Relaxed surfaces of Zr2Al (I4/mcm)

Miller indices refer to the conventional cell with roughly a = 6.8 Å, c = 5.4 Å. A slab's termination, or an adsorbate's site, needn't be the most stable one. Unless it was free, the lattice is the bulk crystal's, which may come from another functional.

A (101) slab (6 Al and 12 Zr atoms), relaxed in r2SCAN:
18
Lattice="5.534 0 0 1.3247 5.3731 0 0 0 26.4414" pbc="T T F"
Zr 1.537 4.506 7.701
Al 1.873 1.526 7.823
Zr 4.642 2.353 8.447
Zr 4.717 5.086 9.633
Al 0.633 0.543 10.064
Zr 2.149 3.034 10.362
Zr 4.69 2.371 11.76
Al 6.195 4.842 12.164
Zr 2.104 0.334 12.592
Zr 2.106 2.963 13.849
Al 4.873 3.829 14.277
Zr 5.053 0.927 14.681
Zr 2.06 0.264 16.08
Al 3.576 2.755 16.377
Zr 6.351 3.584 16.808
Zr 5.102 0.945 17.994
Al 2.337 1.772 18.618
Zr 3.997 4.164 18.74

A (101) slab with O added as an adsorbate (12 Al, 1 O and 24 Zr atoms), relaxed in r2SCAN with the first 18 atoms held:
37
Lattice="-4.2093 5.3731 0 -6.8587 -5.3731 0 0 0 26.4414" pbc="T T F"
Zr -5.322 -0.867 6.451
Zr -3.997 4.506 6.451
Al -4.986 -3.847 6.573
Al -3.661 1.526 6.573
Zr -7.751 -3.021 7.197
Zr -6.426 2.353 7.197
Zr -7.676 -0.287 8.383
Zr -2.142 -0.287 8.383
Al -6.225 -4.83 8.814
Al -4.901 0.543 8.814
Zr -4.71 -2.34 9.112
Zr -3.385 3.034 9.112
Zr -7.702 -3.003 10.51
Zr -6.378 2.371 10.51
Al -6.198 -0.532 10.914
Al -4.873 4.842 10.914
Zr -8.964 0.334 11.342
Zr -3.43 0.334 11.342
Zr -4.753 -2.435 12.558
Zr -3.445 2.971 12.611
Al -7.516 -1.572 13.023
Al -2.019 -1.552 13.028
Zr -6.029 0.937 13.432
Zr -7.367 -4.476 13.464
Zr -9.001 0.192 14.817
Zr -3.512 0.278 14.825
Al -8.841 -2.646 15.165
Al -3.365 -2.614 15.159
Zr -6.072 -1.931 15.522
Zr -4.754 3.591 15.488
Zr -7.431 -4.553 16.7
Zr -6.024 1.056 16.801
Al -8.818 1.482 17.365
Al -3.274 1.783 17.394
Zr -8.12 -1.309 17.587
Zr -3.862 -1.153 17.553
O -6.03 -0.882 17.576

A (101) slab with O added as an adsorbate (12 Al, 1 O and 24 Zr atoms), relaxed in r2SCAN with the first 18 atoms held:
37
Lattice="-4.2093 5.3731 0 -6.8587 -5.3731 0 0 0 26.4414" pbc="T T F"
Zr -5.322 -0.867 6.451
Zr -3.997 4.506 6.451
Al -4.986 -3.847 6.573
Al -3.661 1.526 6.573
Zr -7.751 -3.021 7.197
Zr -6.426 2.353 7.197
Zr -7.676 -0.287 8.383
Zr -2.142 -0.287 8.383
Al -6.225 -4.83 8.814
Al -4.901 0.543 8.814
Zr -4.71 -2.34 9.112
Zr -3.385 3.034 9.112
Zr -7.702 -3.003 10.51
Zr -6.378 2.371 10.51
Al -6.198 -0.532 10.914
Al -4.873 4.842 10.914
Zr -8.964 0.334 11.342
Zr -3.43 0.334 11.342
Zr -4.763 -2.405 12.606
Zr -3.432 2.954 12.589
Al -7.54 -1.554 13.023
Al -1.989 -1.55 13.038
Zr -6.056 0.934 13.425
Zr -7.356 -4.463 13.453
Zr -9.045 0.276 14.82
Zr -3.525 0.281 14.783
Al -8.85 -2.606 15.143
Al -7.511 2.773 15.152
Zr -6.07 -1.763 15.541
Zr -4.739 3.514 15.6
Zr -6.01 0.891 16.722
Zr -7.295 -4.401 16.849
Al -3.168 1.734 17.336
Al -8.743 1.779 17.369
Zr -8.407 -1.152 17.484
Zr -2.971 -1.092 17.521
O -5.188 4.488 17.492

A (101) slab (12 Al and 24 Zr atoms), relaxed in r2SCAN with the first 18 atoms held:
36
Lattice="-4.2093 5.3731 0 -6.8587 -5.3731 0 0 0 26.4414" pbc="T T F"
Zr -5.322 -0.867 6.451
Zr -3.997 4.506 6.451
Al -4.986 -3.847 6.573
Al -3.661 1.526 6.573
Zr -7.751 -3.021 7.197
Zr -6.426 2.353 7.197
Zr -7.676 -0.287 8.383
Zr -2.142 -0.287 8.383
Al -6.225 -4.83 8.814
Al -4.901 0.543 8.814
Zr -4.71 -2.34 9.112
Zr -3.385 3.034 9.112
Zr -7.702 -3.003 10.51
Zr -6.378 2.371 10.51
Al -6.198 -0.532 10.914
Al -4.873 4.842 10.914
Zr -8.964 0.334 11.342
Zr -3.43 0.334 11.342
Zr -4.76 -2.416 12.602
Zr -3.436 2.959 12.602
Al -7.528 -1.549 13.027
Al -1.994 -1.547 13.028
Zr -7.348 -4.451 13.432
Zr -6.025 0.924 13.43
Zr -9.013 0.258 14.826
Zr -3.483 0.262 14.829
Al -8.822 -2.623 15.131
Al -7.498 2.75 15.132
Zr -6.044 -1.804 15.559
Zr -4.727 3.578 15.562
Zr -7.299 -4.441 16.741
Zr -5.967 0.939 16.742
Al -8.735 1.756 17.368
Al -3.203 1.771 17.375
Zr -8.371 -1.217 17.488
Zr -2.89 -1.207 17.489
